Relaxed structures from a DFT study of the fcc Rh(111) / 7.1 Cl atoms per nm² / fcc Rh(111) junction

They can include metastable forms and reference structures, such as a clean host or a free molecule. Learned potentials proposed many of the starting structures, and made any amorphous part.

The stack (Cl4Rh94), relaxed in r2SCAN under constraints:
98
Lattice="8.0623 0 0 -4.0312 6.9822 0 0 0 36" pbc="T T F"
Rh 0 1.552 6.5
Rh 2.687 1.552 6.5
Rh 5.375 1.552 6.5
Rh -1.344 3.879 6.5
Rh 1.344 3.879 6.5
Rh 4.031 3.879 6.5
Rh -2.687 6.206 6.5
Rh 0 6.206 6.5
Rh 2.687 6.206 6.5
Rh 1.344 0.776 8.694
Rh 4.031 0.776 8.694
Rh 6.719 0.776 8.694
Rh 0 3.103 8.694
Rh 2.687 3.103 8.694
Rh 5.375 3.103 8.694
Rh -1.344 5.431 8.694
Rh 1.344 5.431 8.694
Rh 4.031 5.431 8.694
Rh 0 0 10.863
Rh 1.344 2.327 10.863
Rh 4.031 2.327 10.87
Rh 6.718 2.327 10.863
Rh -2.687 4.656 10.876
Rh 0 4.65 10.873
Rh 2.687 4.656 10.876
Rh -1.342 6.98 10.873
Rh 1.342 6.98 10.873
Rh 0 1.556 13.067
Rh 2.68 1.555 13.071
Rh 5.383 1.555 13.07
Rh -1.342 3.884 13.068
Rh 1.342 3.884 13.068
Rh 4.031 3.863 13.078
Rh -2.682 6.208 13.066
Rh 0 6.209 13.062
Rh 2.682 6.208 13.066
Rh 4.031 0.797 15.191
Rh 0 3.102 15.232
Rh 4.031 5.417 15.189
Rh 1.327 0.764 15.268
Rh 6.735 0.764 15.268
Rh 2.67 3.107 15.252
Rh 5.392 3.107 15.252
Rh -1.333 5.445 15.272
Rh 1.333 5.445 15.272
Cl 4.031 0.779 17.592
Rh 0 1.534 17.592
Cl 1.99 3.101 17.592
Cl 6.072 3.1 17.592
Rh 0.001 4.669 17.592
Cl 4.032 5.428 17.592
Rh -2.009 6.594 17.592
Rh 2.01 6.594 17.592
Rh 1.327 0.765 19.917
Rh 6.736 0.765 19.917
Rh 2.671 3.107 19.932
Rh 5.393 3.107 19.932
Rh -1.332 5.445 19.913
Rh 1.333 5.445 19.913
Rh 4.032 0.797 19.994
Rh 0.001 3.102 19.953
Rh 4.032 5.418 19.996
Rh 0.001 1.556 22.118
Rh 2.68 1.555 22.114
Rh 5.383 1.555 22.114
Rh -1.342 3.885 22.116
Rh 1.343 3.885 22.116
Rh 4.032 3.864 22.106
Rh -2.681 6.208 22.119
Rh 0.001 6.209 22.123
Rh 2.682 6.208 22.119
Rh 0.001 0 24.321
Rh -1.344 2.327 24.321
Rh 1.345 2.327 24.321
Rh 4.032 2.327 24.315
Rh -2.687 4.656 24.309
Rh 0.001 4.651 24.312
Rh 2.688 4.656 24.309
Rh -1.341 6.981 24.311
Rh 1.342 6.981 24.311
Rh 1.344 0.776 26.49
Rh 4.032 0.776 26.49
Rh 6.719 0.776 26.49
Rh 0.001 3.103 26.49
Rh 2.688 3.103 26.49
Rh 5.375 3.103 26.49
Rh -1.343 5.431 26.49
Rh 1.344 5.431 26.49
Rh 4.032 5.431 26.49
Rh 0.001 1.552 28.685
Rh 2.688 1.552 28.685
Rh 5.375 1.552 28.685
Rh -1.343 3.879 28.685
Rh 1.344 3.879 28.685
Rh 4.032 3.879 28.685
Rh -2.687 6.207 28.685
Rh 0.001 6.207 28.685
Rh 2.688 6.207 28.685

The stack (Cl4Rh93), relaxed in r2SCAN under constraints:
97
Lattice="8.0623 0 0 -4.0312 6.9822 0 0 0 36" pbc="T T F"
Rh 0 1.552 6.5
Rh 2.687 1.552 6.5
Rh 5.375 1.552 6.5
Rh -1.344 3.879 6.5
Rh 1.344 3.879 6.5
Rh 4.031 3.879 6.5
Rh -2.687 6.206 6.5
Rh 0 6.206 6.5
Rh 2.687 6.206 6.5
Rh 1.344 0.776 8.694
Rh 4.031 0.776 8.694
Rh 6.719 0.776 8.694
Rh 0 3.103 8.694
Rh 2.687 3.103 8.694
Rh 5.375 3.103 8.694
Rh -1.344 5.431 8.694
Rh 1.344 5.431 8.694
Rh 4.031 5.431 8.694
Rh 0 0 10.856
Rh -1.34 2.322 10.876
Rh 1.342 2.329 10.868
Rh 4.032 2.327 10.867
Rh -2.685 4.655 10.868
Rh 0 4.655 10.865
Rh 2.69 4.66 10.876
Rh -1.35 6.981 10.876
Rh 1.343 6.98 10.868
Rh 0.004 1.561 13.08
Rh 2.692 1.552 13.073
Rh 5.374 1.557 13.072
Rh -1.342 3.878 13.052
Rh 1.345 3.883 13.053
Rh 4.029 3.877 13.072
Rh -2.682 6.199 13.08
Rh -0.003 6.207 13.052
Rh 2.678 6.206 13.08
Rh 4.034 0.783 15.228
Rh -0.009 3.048 15.239
Rh 2.69 3.101 15.228
Rh 5.37 3.106 15.228
Rh -1.389 5.469 15.24
Rh 1.397 5.453 15.239
Rh 1.343 0.754 15.264
Rh 6.738 0.788 15.265
Rh 4.011 5.445 15.264
Cl -0.002 4.656 17.046
Cl 4.593 0.608 17.546
Cl 2.258 2.703 17.545
Cl 5.24 3.674 17.545
Rh 0.237 1.465 17.552
Rh -2.883 6.043 17.553
Rh 2.643 6.456 17.553
Rh 1.35 0.743 19.805
Rh 4.029 0.762 19.837
Rh 6.743 0.8 19.804
Rh 0.002 3.097 19.826
Rh 2.673 3.114 19.837
Rh 5.389 3.112 19.837
Rh -1.351 5.433 19.826
Rh 1.347 5.438 19.827
Rh 3.997 5.443 19.803
Rh 0.004 1.553 21.997
Rh 2.689 1.551 21.99
Rh 5.374 1.554 21.99
Rh -1.339 3.874 21.995
Rh 1.345 3.887 21.995
Rh 4.029 3.878 21.989
Rh -2.69 6.201 21.997
Rh -0.008 6.203 21.994
Rh 2.682 6.211 21.996
Rh -1.343 2.325 24.189
Rh 1.343 2.333 24.197
Rh 4.031 2.326 24.194
Rh -2.682 4.651 24.197
Rh -0.001 4.654 24.194
Rh 2.687 4.655 24.189
Rh -1.346 6.981 24.188
Rh 1.337 6.978 24.197
Rh 4.03 6.981 24.175
Rh 1.343 0.775 26.367
Rh 4.03 0.775 26.367
Rh 6.718 0.775 26.367
Rh -0.001 3.102 26.367
Rh 2.687 3.102 26.367
Rh 5.374 3.102 26.367
Rh -1.345 5.429 26.367
Rh 1.343 5.429 26.367
Rh 4.03 5.429 26.367
Rh -0.001 1.55 28.562
Rh 2.687 1.55 28.562
Rh 5.374 1.55 28.562
Rh -1.345 3.878 28.562
Rh 1.343 3.878 28.562
Rh 4.03 3.878 28.562
Rh -2.688 6.205 28.562
Rh -0.001 6.205 28.562
Rh 2.687 6.205 28.562

The stack (Cl4Rh93), relaxed in r2SCAN under constraints:
97
Lattice="8.0623 0 0 -4.0312 6.9822 0 0 0 36" pbc="T T F"
Rh 0 1.552 6.5
Rh 2.687 1.552 6.5
Rh 5.375 1.552 6.5
Rh -1.344 3.879 6.5
Rh 1.344 3.879 6.5
Rh 4.031 3.879 6.5
Rh -2.687 6.206 6.5
Rh 0 6.206 6.5
Rh 2.687 6.206 6.5
Rh 1.344 0.776 8.694
Rh 4.031 0.776 8.694
Rh 6.719 0.776 8.694
Rh 0 3.103 8.694
Rh 2.687 3.103 8.694
Rh 5.375 3.103 8.694
Rh -1.344 5.431 8.694
Rh 1.344 5.431 8.694
Rh 4.031 5.431 8.694
Rh 0 0 10.856
Rh -1.341 2.329 10.868
Rh 1.34 2.322 10.876
Rh 4.031 2.327 10.868
Rh -2.69 4.66 10.876
Rh 0 4.655 10.866
Rh 2.685 4.656 10.869
Rh -1.343 6.98 10.868
Rh 1.35 6.981 10.876
Rh -0.004 1.561 13.079
Rh 2.689 1.558 13.074
Rh 5.37 1.552 13.074
Rh -1.345 3.883 13.053
Rh 1.342 3.878 13.053
Rh 4.034 3.876 13.073
Rh -2.678 6.206 13.079
Rh 0.003 6.207 13.052
Rh 2.682 6.199 13.079
Rh 4.028 0.783 15.229
Rh 0.01 3.045 15.24
Rh 2.693 3.106 15.23
Rh 5.372 3.1 15.23
Rh -1.4 5.453 15.24
Rh 1.39 5.471 15.24
Rh 1.323 0.786 15.264
Rh 6.721 0.754 15.263
Rh 4.05 5.446 15.263
Cl 0.001 4.657 17.037
Cl 3.469 0.604 17.547
Cl 5.809 2.704 17.547
Cl 2.82 3.68 17.547
Rh -0.231 1.467 17.555
Rh 2.879 6.049 17.556
Rh -2.643 6.451 17.557
Rh 1.326 0.792 19.803
Rh 4.043 0.764 19.834
Rh 6.72 0.752 19.803
Rh -0.001 3.095 19.839
Rh 2.673 3.104 19.834
Rh 5.386 3.12 19.834
Rh -1.347 5.441 19.84
Rh 1.357 5.434 19.838
Rh 4.057 5.444 19.801
Rh 0.003 0.003 22.001
Rh 2.687 0.009 22.01
Rh 5.375 0 21.991
Rh 1.345 2.335 21.992
Rh 4.033 2.331 21.985
Rh 6.718 2.324 22.009
Rh -2.679 4.658 21.992
Rh 0.003 4.658 21.992
Rh 2.697 4.659 22.009
Rh 0 1.554 24.196
Rh 2.685 1.558 24.184
Rh 5.379 1.551 24.184
Rh -1.336 3.881 24.21
Rh 1.346 3.888 24.209
Rh 4.038 3.888 24.183
Rh -2.685 6.214 24.195
Rh -0.001 6.208 24.21
Rh 2.694 6.209 24.195
Rh 1.347 0.78 26.372
Rh 4.034 0.78 26.372
Rh 6.722 0.78 26.372
Rh 0.003 3.107 26.372
Rh 2.69 3.107 26.372
Rh 5.378 3.107 26.372
Rh -1.341 5.434 26.372
Rh 1.347 5.434 26.372
Rh 4.034 5.434 26.372
Rh 0.003 0.004 28.566
Rh 2.69 0.004 28.566
Rh 5.378 0.004 28.566
Rh -1.341 2.331 28.566
Rh 1.347 2.331 28.566
Rh 4.034 2.331 28.566
Rh -2.684 4.659 28.566
Rh 0.003 4.659 28.566
Rh 2.69 4.659 28.566

The stack (Cl4Rh94), relaxed in r2SCAN under constraints:
98
Lattice="8.0623 0 0 -4.0312 6.9822 0 0 0 36" pbc="T T F"
Rh 0 1.552 6.5
Rh 2.687 1.552 6.5
Rh 5.375 1.552 6.5
Rh -1.344 3.879 6.5
Rh 1.344 3.879 6.5
Rh 4.031 3.879 6.5
Rh -2.687 6.206 6.5
Rh 0 6.206 6.5
Rh 2.687 6.206 6.5
Rh 1.344 0.776 8.694
Rh 4.031 0.776 8.694
Rh 6.719 0.776 8.694
Rh 0 3.103 8.694
Rh 2.687 3.103 8.694
Rh 5.375 3.103 8.694
Rh -1.344 5.431 8.694
Rh 1.344 5.431 8.694
Rh 4.031 5.431 8.694
Rh 2.689 0 10.859
Rh 5.374 0 10.859
Rh -1.345 2.33 10.859
Rh 1.345 2.328 10.86
Rh 4.032 2.326 10.856
Rh -2.686 4.656 10.856
Rh 0.001 4.656 10.859
Rh 2.687 4.656 10.856
Rh -4.03 6.98 10.86
Rh -0.015 1.543 13.079
Rh 2.692 1.548 13.062
Rh 5.377 1.559 13.068
Rh -1.344 3.879 13.068
Rh 1.342 3.886 13.062
Rh 4.039 3.883 13.07
Rh -2.689 6.206 13.067
Rh -0.005 6.203 13.061
Rh 2.694 6.204 13.068
Rh 5.392 0.011 15.201
Rh 1.33 2.32 15.192
Rh -2.687 4.656 15.247
Rh 2.7 0.002 15.286
Rh -1.351 2.34 15.274
Rh 4.011 2.339 15.279
Rh 2.686 4.632 15.28
Rh 0.008 4.668 15.288
Rh -4.023 6.971 15.274
Cl 5.38 0.006 17.597
Rh 3.364 1.164 17.595
Cl 1.347 2.331 17.593
Cl -1.683 2.932 17.601
Rh 4.021 3.879 17.6
Rh 1.346 4.663 17.594
Rh -1.329 5.438 17.565
Cl -3.682 6.388 17.601
Rh -1.35 2.345 19.934
Rh 4.017 2.334 19.914
Rh 2.685 4.641 19.913
Rh 0.002 4.682 19.92
Rh -4.021 6.972 19.934
Rh -1.321 6.975 19.921
Rh 5.389 0.01 19.998
Rh 1.331 2.321 19.994
Rh -2.685 4.658 19.955
Rh 1.348 0.77 22.116
Rh 4.03 0.782 22.121
Rh 6.734 0.786 22.108
Rh -0.003 3.111 22.116
Rh 2.688 3.105 22.125
Rh 5.374 3.104 22.12
Rh -1.345 5.431 22.119
Rh 1.348 5.427 22.122
Rh 4.03 5.431 22.12
Rh 0.002 1.552 24.316
Rh 2.69 1.555 24.314
Rh 5.375 1.552 24.311
Rh -1.341 3.879 24.323
Rh 1.348 3.879 24.313
Rh 4.038 3.882 24.313
Rh -2.685 6.208 24.323
Rh 0.002 6.207 24.324
Rh 2.689 6.206 24.311
Rh 0.002 0.001 26.492
Rh 2.69 0.001 26.492
Rh 5.377 0.001 26.492
Rh -1.342 2.328 26.492
Rh 1.346 2.328 26.492
Rh 4.033 2.328 26.492
Rh -2.685 4.656 26.492
Rh 0.002 4.656 26.492
Rh 2.69 4.656 26.492
Rh 1.346 0.777 28.686
Rh 4.033 0.777 28.686
Rh 6.721 0.777 28.686
Rh 0.002 3.104 28.686
Rh 2.69 3.104 28.686
Rh 5.377 3.104 28.686
Rh -1.342 5.431 28.686
Rh 1.346 5.431 28.686
Rh 4.033 5.431 28.686

The stack (Cl4Rh93), relaxed in r2SCAN under constraints:
97
Lattice="8.0623 0 0 -4.0312 6.9822 0 0 0 36" pbc="T T F"
Rh 0 1.552 6.5
Rh 2.687 1.552 6.5
Rh 5.375 1.552 6.5
Rh -1.344 3.879 6.5
Rh 1.344 3.879 6.5
Rh 4.031 3.879 6.5
Rh -2.687 6.206 6.5
Rh 0 6.206 6.5
Rh 2.687 6.206 6.5
Rh 1.344 0.776 8.694
Rh 4.031 0.776 8.694
Rh 6.719 0.776 8.694
Rh 0 3.103 8.694
Rh 2.687 3.103 8.694
Rh 5.375 3.103 8.694
Rh -1.344 5.431 8.694
Rh 1.344 5.431 8.694
Rh 4.031 5.431 8.694
Rh 2.69 0.004 10.858
Rh 5.375 0.001 10.86
Rh -1.342 2.327 10.861
Rh 1.341 2.324 10.858
Rh 4.036 2.327 10.858
Rh 0.002 4.65 10.858
Rh 2.686 4.659 10.858
Rh 5.37 4.655 10.858
Rh 4.03 6.981 10.86
Rh 0.012 1.551 13.08
Rh 2.691 1.555 13.051
Rh 5.37 1.562 13.079
Rh -1.343 3.884 13.065
Rh 1.344 3.874 13.051
Rh 4.027 3.88 13.051
Rh -2.683 6.202 13.067
Rh -0.006 6.204 13.067
Rh 2.681 6.196 13.08
Rh -2.68 4.659 15.24
Rh -0.007 4.66 15.24
Rh -1.344 6.974 15.24
Rh 5.375 0.023 15.275
Rh -1.326 2.317 15.273
Rh 1.276 2.305 15.257
Rh 4.085 2.282 15.256
Rh 2.7 4.726 15.256
Rh 4.013 6.974 15.275
Cl 2.689 3.104 17.005
Cl 2.132 0.181 17.552
Rh 0.046 1.308 17.555
Rh 5.565 1.715 17.553
Cl 5.498 4.084 17.552
Cl 0.435 5.047 17.552
Rh 2.454 6.291 17.554
Rh 2.698 0.012 19.837
Rh 5.374 0.024 19.803
Rh -1.321 2.314 19.801
Rh 1.337 2.318 19.841
Rh 4.042 2.324 19.839
Rh 0.008 4.638 19.837
Rh 2.685 4.664 19.839
Rh 5.358 4.655 19.837
Rh 4.011 6.968 19.803
Rh 1.341 0.768 22.012
Rh 4.03 0.777 21.993
Rh 6.719 0.774 22.002
Rh 0.005 3.101 21.993
Rh 2.688 3.1 21.993
Rh 5.382 3.1 22.011
Rh -1.344 5.428 21.987
Rh 1.341 5.434 22.01
Rh 4.03 5.424 21.993
Rh 0 1.544 24.197
Rh 5.379 1.549 24.197
Rh 2.685 1.551 24.211
Rh -1.339 3.871 24.185
Rh 1.349 3.877 24.211
Rh 4.031 3.871 24.211
Rh -2.692 6.2 24.186
Rh 0.001 6.208 24.185
Rh 2.685 6.205 24.198
Rh 1.344 2.324 26.374
Rh 4.032 2.324 26.374
Rh 6.719 2.324 26.374
Rh 0.001 4.651 26.374
Rh 2.688 4.651 26.374
Rh 5.375 4.651 26.374
Rh -1.343 6.979 26.374
Rh 1.344 6.979 26.374
Rh 4.032 6.979 26.374
Rh 1.344 0.772 28.568
Rh 4.032 0.772 28.568
Rh 6.719 0.772 28.568
Rh 0.001 3.1 28.568
Rh 2.688 3.1 28.568
Rh 5.375 3.1 28.568
Rh -1.343 5.427 28.568
Rh 1.344 5.427 28.568
Rh 4.032 5.427 28.568

The stack (Cl4Rh93), relaxed in r2SCAN under constraints:
97
Lattice="8.0623 0 0 -4.0312 6.9822 0 0 0 36" pbc="T T F"
Rh 0 1.552 6.5
Rh 2.687 1.552 6.5
Rh 5.375 1.552 6.5
Rh -1.344 3.879 6.5
Rh 1.344 3.879 6.5
Rh 4.031 3.879 6.5
Rh -2.687 6.206 6.5
Rh 0 6.206 6.5
Rh 2.687 6.206 6.5
Rh 1.344 0.776 8.694
Rh 4.031 0.776 8.694
Rh 6.719 0.776 8.694
Rh 0 3.103 8.694
Rh 2.687 3.103 8.694
Rh 5.375 3.103 8.694
Rh -1.344 5.431 8.694
Rh 1.344 5.431 8.694
Rh 4.031 5.431 8.694
Rh 0 0 10.863
Rh 2.685 0.002 10.871
Rh 5.378 0.002 10.871
Rh 1.343 2.324 10.871
Rh 4.031 2.327 10.864
Rh 6.719 2.324 10.87
Rh 0 4.655 10.868
Rh 2.689 4.657 10.871
Rh 5.373 4.657 10.871
Rh 0 1.564 13.07
Rh 2.694 1.557 13.08
Rh 5.369 1.556 13.08
Rh -1.346 3.879 13.051
Rh 1.346 3.879 13.051
Rh 4.031 3.874 13.079
Rh -2.677 6.202 13.07
Rh 0 6.21 13.05
Rh 2.677 6.201 13.07
Rh 0 3.054 15.234
Rh -1.387 5.458 15.235
Rh 1.387 5.457 15.235
Rh 1.353 0.782 15.252
Rh 4.031 0.78 15.256
Rh 6.709 0.782 15.252
Rh 2.689 3.105 15.256
Rh 5.373 3.105 15.256
Rh 4.032 5.424 15.252
Cl 0 4.655 17.098
Rh -0.003 1.463 17.418
Rh -2.764 6.256 17.419
Rh 2.767 6.251 17.419
Cl 4.027 0.554 17.661
Cl 2.497 3.218 17.661
Cl 5.569 3.211 17.661
Rh 0 0.001 19.596
Rh -1.323 2.32 19.636
Rh 1.323 2.321 19.634
Rh -2.683 4.677 19.634
Rh 0 4.655 19.647
Rh 2.684 4.677 19.637
Rh -1.36 6.968 19.636
Rh 1.359 6.968 19.634
Rh 4.031 2.328 19.75
Rh 0 1.559 21.8
Rh -1.337 3.883 21.833
Rh 1.337 3.883 21.833
Rh -2.682 6.203 21.8
Rh 0 6.198 21.834
Rh 2.681 6.204 21.8
Rh 2.686 1.551 21.851
Rh 5.376 1.551 21.851
Rh 4.031 3.882 21.85
Rh 1.341 0.776 24.024
Rh 4.031 0.776 24.029
Rh 6.721 0.776 24.024
Rh 0 3.102 24.023
Rh 2.686 3.105 24.03
Rh 5.376 3.105 24.03
Rh -1.347 5.434 24.024
Rh 1.347 5.434 24.024
Rh 4.031 5.435 24.026
Rh 0 0.002 26.2
Rh 2.687 0.002 26.2
Rh 5.375 0.002 26.2
Rh -1.344 2.329 26.2
Rh 1.344 2.329 26.2
Rh 4.031 2.329 26.2
Rh -2.688 4.656 26.2
Rh 0 4.656 26.2
Rh 2.687 4.656 26.2
Rh 0 1.553 28.394
Rh 2.687 1.553 28.394
Rh 5.375 1.553 28.394
Rh -1.344 3.881 28.394
Rh 1.344 3.881 28.394
Rh 4.031 3.881 28.394
Rh -2.688 6.208 28.394
Rh 0 6.208 28.394
Rh 2.687 6.208 28.394

The stack (Cl4Rh93), relaxed in r2SCAN under constraints:
97
Lattice="8.0623 0 0 -4.0312 6.9822 0 0 0 36" pbc="T T F"
Rh 0 1.552 6.5
Rh 2.687 1.552 6.5
Rh 5.375 1.552 6.5
Rh -1.344 3.879 6.5
Rh 1.344 3.879 6.5
Rh 4.031 3.879 6.5
Rh -2.687 6.206 6.5
Rh 0 6.206 6.5
Rh 2.687 6.206 6.5
Rh 1.344 0.776 8.694
Rh 4.031 0.776 8.694
Rh 6.719 0.776 8.694
Rh 0 3.103 8.694
Rh 2.687 3.103 8.694
Rh 5.375 3.103 8.694
Rh -1.344 5.431 8.694
Rh 1.344 5.431 8.694
Rh 4.031 5.431 8.694
Rh 2.689 0.002 10.857
Rh 5.378 0.003 10.857
Rh -1.346 2.332 10.863
Rh 1.341 2.328 10.857
Rh 4.036 2.328 10.863
Rh 5.372 4.65 10.865
Rh -0.004 4.655 10.857
Rh 2.689 4.651 10.857
Rh -4.03 6.98 10.857
Rh 5.385 1.542 13.064
Rh 0.002 1.551 13.068
Rh 2.686 1.551 13.068
Rh -1.341 3.893 13.065
Rh 1.335 3.883 13.062
Rh 4.018 3.875 13.065
Rh -2.687 6.208 13.068
Rh 0.008 6.212 13.062
Rh 2.688 6.197 13.062
Rh 1.341 2.344 15.233
Rh 2.687 4.656 15.249
Rh -1.327 6.977 15.233
Rh 4.018 6.973 15.233
Rh 5.374 0.003 15.251
Rh 4.058 2.303 15.267
Rh -1.334 2.365 15.267
Rh 5.338 4.646 15.268
Rh 0.001 4.655 15.252
Cl 7.635 0.402 17.516
Rh 5.614 1.64 17.502
Cl 1.903 2.502 17.516
Rh 3.985 3.635 17.501
Rh -1.535 4.049 17.501
Cl -1.475 6.418 17.517
Cl 1.343 5.434 18.027
Rh 0.004 0.007 19.832
Rh 2.684 0.002 19.832
Rh 5.367 0.062 19.82
Rh 1.348 2.325 19.832
Rh 4.053 2.32 19.792
Rh -1.344 2.353 19.793
Rh -0.045 4.62 19.819
Rh 2.744 4.636 19.82
Rh 5.357 4.644 19.793
Rh 5.38 1.547 21.98
Rh 0.005 1.556 21.986
Rh 2.688 1.551 21.987
Rh -1.338 3.89 21.98
Rh 1.343 3.883 22.009
Rh 4.024 3.884 21.979
Rh -2.689 6.212 21.987
Rh 0.003 6.212 22.008
Rh 2.69 6.208 22.008
Rh 1.345 0.781 24.193
Rh 4.036 0.786 24.185
Rh 6.718 0.779 24.193
Rh -0.005 3.108 24.184
Rh 2.688 3.11 24.192
Rh 5.376 3.108 24.206
Rh -1.34 5.434 24.192
Rh 1.345 5.435 24.195
Rh 4.035 5.43 24.184
Rh 0.001 0.004 26.366
Rh 2.689 0.004 26.366
Rh 5.376 0.004 26.366
Rh -1.343 2.332 26.366
Rh 1.345 2.332 26.366
Rh 4.032 2.332 26.366
Rh -2.686 4.659 26.366
Rh 0.001 4.659 26.366
Rh 2.689 4.659 26.366
Rh 0.001 1.556 28.56
Rh 2.689 1.556 28.56
Rh 5.376 1.556 28.56
Rh -1.343 3.883 28.56
Rh 1.345 3.883 28.56
Rh 4.032 3.883 28.56
Rh -2.686 6.211 28.56
Rh 0.001 6.211 28.56
Rh 2.689 6.211 28.56

The stack (Cl4Rh93), relaxed in r2SCAN under constraints:
97
Lattice="8.0623 0 0 -4.0312 6.9822 0 0 0 36" pbc="T T F"
Rh 0 1.552 6.5
Rh 2.687 1.552 6.5
Rh 5.375 1.552 6.5
Rh -1.344 3.879 6.5
Rh 1.344 3.879 6.5
Rh 4.031 3.879 6.5
Rh -2.687 6.206 6.5
Rh 0 6.206 6.5
Rh 2.687 6.206 6.5
Rh 1.344 0.776 8.694
Rh 4.031 0.776 8.694
Rh 6.719 0.776 8.694
Rh 0 3.103 8.694
Rh 2.687 3.103 8.694
Rh 5.375 3.103 8.694
Rh -1.344 5.431 8.694
Rh 1.344 5.431 8.694
Rh 4.031 5.431 8.694
Rh 2.684 0.001 10.864
Rh 5.375 0 10.862
Rh -1.341 2.329 10.865
Rh 1.344 2.328 10.865
Rh 4.033 2.332 10.877
Rh -2.687 4.655 10.87
Rh -0.005 4.655 10.877
Rh 2.688 4.652 10.865
Rh -4.028 6.978 10.877
Rh 5.367 1.548 13.071
Rh 0.004 1.551 13.056
Rh 2.687 1.557 13.056
Rh -1.336 3.864 13.076
Rh 1.34 3.877 13.056
Rh 4.013 3.881 13.077
Rh -2.677 6.223 13.077
Rh 0.009 6.203 13.072
Rh 2.687 6.218 13.071
Rh 4.025 0.767 15.228
Rh 6.713 0.79 15.228
Rh 2.733 3.128 15.25
Rh 5.344 3.112 15.245
Rh -1.334 5.403 15.245
Rh 1.357 5.433 15.227
Rh 4.052 5.456 15.245
Rh 1.34 0.727 15.25
Rh -0.041 3.134 15.251
Cl 1.343 2.331 17.183
Rh -1.554 3.705 17.516
Rh 3.984 4.152 17.516
Rh -2.429 6.115 17.516
Cl 3.628 0.425 17.56
Cl 6.613 1.305 17.561
Cl 1.852 5.262 17.56
Rh 1.343 2.328 19.727
Rh -2.688 4.656 19.702
Rh 2.693 0.012 19.819
Rh -1.337 2.317 19.82
Rh 4.018 2.353 19.776
Rh -0.017 4.634 19.776
Rh 2.672 4.655 19.818
Rh -4.006 6.98 19.775
Rh 5.374 0 19.861
Rh 1.34 0.781 21.952
Rh 4.032 0.782 21.976
Rh 6.722 0.771 21.976
Rh 0.003 3.104 21.953
Rh 2.684 3.1 21.954
Rh 5.373 3.109 21.952
Rh -1.349 5.428 21.953
Rh 1.336 5.429 21.976
Rh 4.034 5.429 21.952
Rh -1.347 3.877 24.146
Rh 4.03 3.881 24.146
Rh -2.686 6.204 24.146
Rh 2.683 1.547 24.151
Rh -0.002 1.555 24.152
Rh 5.376 1.551 24.173
Rh 1.347 3.876 24.151
Rh -0.003 6.208 24.174
Rh 2.685 6.204 24.173
Rh 1.342 2.327 26.333
Rh 4.03 2.327 26.333
Rh 6.717 2.327 26.333
Rh -0.001 4.654 26.333
Rh 2.686 4.654 26.333
Rh 5.374 4.654 26.333
Rh -1.345 6.981 26.333
Rh 1.342 6.981 26.333
Rh 4.03 6.981 26.333
Rh 1.342 0.775 28.527
Rh 4.03 0.775 28.527
Rh 6.717 0.775 28.527
Rh -0.001 3.102 28.527
Rh 2.686 3.102 28.527
Rh 5.374 3.102 28.527
Rh -1.345 5.43 28.527
Rh 1.343 5.43 28.527
Rh 4.03 5.43 28.527

The stack (Cl4Rh94), relaxed in r2SCAN under constraints:
98
Lattice="8.0623 0 0 -4.0312 6.9822 0 0 0 36" pbc="T T F"
Rh 0 1.552 6.5
Rh 2.687 1.552 6.5
Rh 5.375 1.552 6.5
Rh -1.344 3.879 6.5
Rh 1.344 3.879 6.5
Rh 4.031 3.879 6.5
Rh -2.687 6.206 6.5
Rh 0 6.206 6.5
Rh 2.687 6.206 6.5
Rh 1.344 0.776 8.694
Rh 4.031 0.776 8.694
Rh 6.719 0.776 8.694
Rh 0 3.103 8.694
Rh 2.687 3.103 8.694
Rh 5.375 3.103 8.694
Rh -1.344 5.431 8.694
Rh 1.344 5.431 8.694
Rh 4.031 5.431 8.694
Rh 2.691 0 10.872
Rh 5.372 0 10.874
Rh -1.341 2.321 10.871
Rh 1.345 2.33 10.867
Rh 4.032 2.334 10.866
Rh -2.685 4.654 10.871
Rh -0.003 4.651 10.877
Rh 2.681 4.66 10.867
Rh 4.032 6.979 10.862
Rh 2.688 1.546 13.066
Rh 0 1.555 13.065
Rh 5.381 1.555 13.057
Rh -1.347 3.882 13.06
Rh 1.337 3.887 13.075
Rh 4.02 3.87 13.074
Rh -2.693 6.207 13.059
Rh 0.004 6.211 13.077
Rh 2.681 6.214 13.084
Rh 1.328 0.762 15.219
Rh 4.048 0.802 15.229
Rh 2.674 3.075 15.226
Rh 5.393 3.12 15.227
Rh 4.037 5.409 15.224
Rh -1.358 5.453 15.223
Rh 6.743 0.781 15.282
Rh -0.032 3.115 15.271
Rh 1.343 5.425 15.285
Rh 0.343 1.038 17.604
Cl 4.666 1.144 17.596
Cl 2.047 2.686 17.597
Rh 6.455 2.707 17.588
Rh 0.455 4.354 17.598
Cl 3.953 4.967 17.598
Cl -1.273 5.842 17.594
Rh 2.238 6.463 17.596
Rh 6.759 0.755 19.914
Rh -0.016 3.089 19.919
Rh 1.36 5.405 19.907
Rh 1.345 0.74 19.976
Rh 4.063 0.782 19.963
Rh 2.689 3.055 19.966
Rh 5.409 3.098 19.962
Rh -1.342 5.43 19.967
Rh 4.053 5.385 19.971
Rh 0.016 1.533 22.129
Rh 2.704 1.524 22.127
Rh 5.397 1.533 22.135
Rh 4.036 3.847 22.118
Rh -1.33 3.859 22.129
Rh 1.353 3.865 22.117
Rh -2.677 6.185 22.133
Rh 0.02 6.189 22.114
Rh 2.697 6.191 22.111
Rh -1.324 2.299 24.321
Rh 1.362 2.307 24.326
Rh 4.049 2.311 24.327
Rh -2.668 4.631 24.321
Rh 0.013 4.628 24.314
Rh 2.697 4.638 24.324
Rh -4.014 6.956 24.331
Rh -1.324 6.959 24.32
Rh 1.358 6.96 24.318
Rh 1.36 0.753 26.498
Rh 4.048 0.753 26.498
Rh 6.735 0.753 26.498
Rh 0.016 3.08 26.498
Rh 2.704 3.08 26.498
Rh 5.391 3.08 26.498
Rh -1.327 5.408 26.498
Rh 1.36 5.408 26.498
Rh 4.048 5.408 26.498
Rh 0.016 1.529 28.692
Rh 2.704 1.529 28.692
Rh 5.391 1.529 28.692
Rh -1.327 3.856 28.692
Rh 1.36 3.856 28.692
Rh 4.048 3.856 28.692
Rh -2.671 6.184 28.692
Rh 0.016 6.184 28.692
Rh 2.704 6.184 28.692
